Relaxed surfaces of Co2Ni7O10 (P-1)

Miller indices refer to the conventional cell with roughly a = 5.0 Å, b = 5.1 Å, c = 7.8 Å, alpha = 109.3°, beta = 102.5°, gamma = 99.6°. A slab's termination, or an adsorbate's site, needn't be the most stable one. Unless it was free, the lattice is the bulk crystal's, which may come from another functional.

A (1-13) slab (12 Co, 42 Ni and 60 O atoms), relaxed in r2SCAN+U:
114
Lattice="6.574 0 0 0.1019 12.9475 0 0 0 24.5456" pbc="T T F"
O 3.335 3.423 6.869
Ni 0.027 0.046 7.085
O 4.593 0.696 7.112
Ni 1.357 4.006 7.136
O 2.264 5.851 7.134
O 4.426 7.125 7.089
O 0.867 8.534 7.103
Ni 5.417 8.978 7.094
O 3.388 9.6 7.085
Ni 1.425 10.413 7.115
O 5.985 11.03 7.108
Ni 4.059 11.687 7.129
O 2.121 12.346 7.087
Ni 2.69 1.433 7.194
O 0.73 2.013 7.219
Ni 5.216 2.629 7.162
Co 4.031 5.194 7.183
Co 2.655 7.755 7.154
O 5.849 4.481 7.261
O 0.021 0.13 9.06
O 1.144 3.893 9.149
O 4.109 5.211 9.127
Ni 4.71 7.124 9.143
O 2.681 7.755 9.134
Ni 0.718 8.378 9.121
O 5.369 9.074 9.148
Ni 3.381 9.725 9.141
Ni 4.626 0.71 9.194
O 2.531 1.277 9.25
Co 0.708 1.964 9.175
O 5.498 2.603 9.18
Co 5.934 4.535 9.162
Ni 2.022 5.788 9.156
O 1.383 10.375 9.192
Ni 6.033 11.072 9.204
O 4.072 11.695 9.244
Ni 2.032 12.325 9.186
O 6.621 6.378 9.265
O 0.793 1.983 11.138
O 3.376 9.815 11.136
O 4.394 0.64 11.219
Co 2.615 1.294 11.204
Ni 5.277 2.538 11.206
Ni 1.39 3.884 11.205
O 5.923 4.496 11.173
Ni 3.969 5.129 11.203
O 2.059 5.833 11.232
Ni 0.05 6.475 11.245
O 3.302 3.127 11.317
O 4.613 7.123 11.261
Ni 2.708 7.833 11.32
O 0.755 8.448 11.345
Ni 5.289 9.061 11.271
Ni 1.397 10.41 11.263
O 5.882 10.961 11.337
Co 4.06 11.649 11.261
O 2.281 12.302 11.254
O 2.596 1.248 13.201
Ni 0.643 1.863 13.226
O 6.623 6.569 13.229
O 4.145 11.682 13.209
Ni 4.636 0.635 13.275
O 5.313 2.573 13.285
Ni 3.301 3.222 13.301
O 1.292 3.863 13.313
Ni 5.956 4.567 13.343
Ni 1.961 5.812 13.34
Ni 4.648 7.158 13.339
Co 0.736 8.402 13.342
O 5.531 9.056 13.327
O 1.172 10.342 13.292
Co 5.967 10.994 13.284
Ni 2.056 12.234 13.282
O 4.002 5.2 13.372
O 2.559 7.713 13.408
O 6.651 12.828 13.409
O 3.304 3.318 15.281
O 0.82 8.419 15.296
O 5.955 10.949 15.301
Ni 3.994 11.571 15.341
O 4.557 0.622 15.398
Ni 2.634 1.318 15.424
O 0.67 1.941 15.412
Ni 5.215 2.572 15.403
Ni 1.329 3.908 15.389
O 5.816 4.485 15.419
Co 3.991 5.161 15.384
O 2.207 5.802 15.396
O 4.427 7.093 15.366
Co 2.643 7.732 15.371
Ni 5.299 8.986 15.352
Ni 1.421 10.318 15.359
O 2.07 12.268 15.353
Ni 6.646 12.918 15.404
O 3.33 9.566 15.486
O 4.076 5.215 17.285
O 2.621 7.683 17.327
O 2.485 1.162 17.443
Co 0.696 1.941 17.391
O 1.087 3.845 17.411
Co 5.894 4.502 17.363
Ni 1.995 5.69 17.41
Ni 4.709 7.067 17.384
Ni 0.661 8.263 17.352
O 5.333 8.999 17.433
Ni 5.968 10.956 17.416
O 4.043 11.613 17.437
Ni 2.028 12.23 17.431
O 6.538 0.096 17.461
Ni 4.509 0.717 17.451
O 5.5 2.571 17.457
Ni 3.324 9.65 17.461
O 1.332 10.298 17.459
O 6.59 6.272 17.677
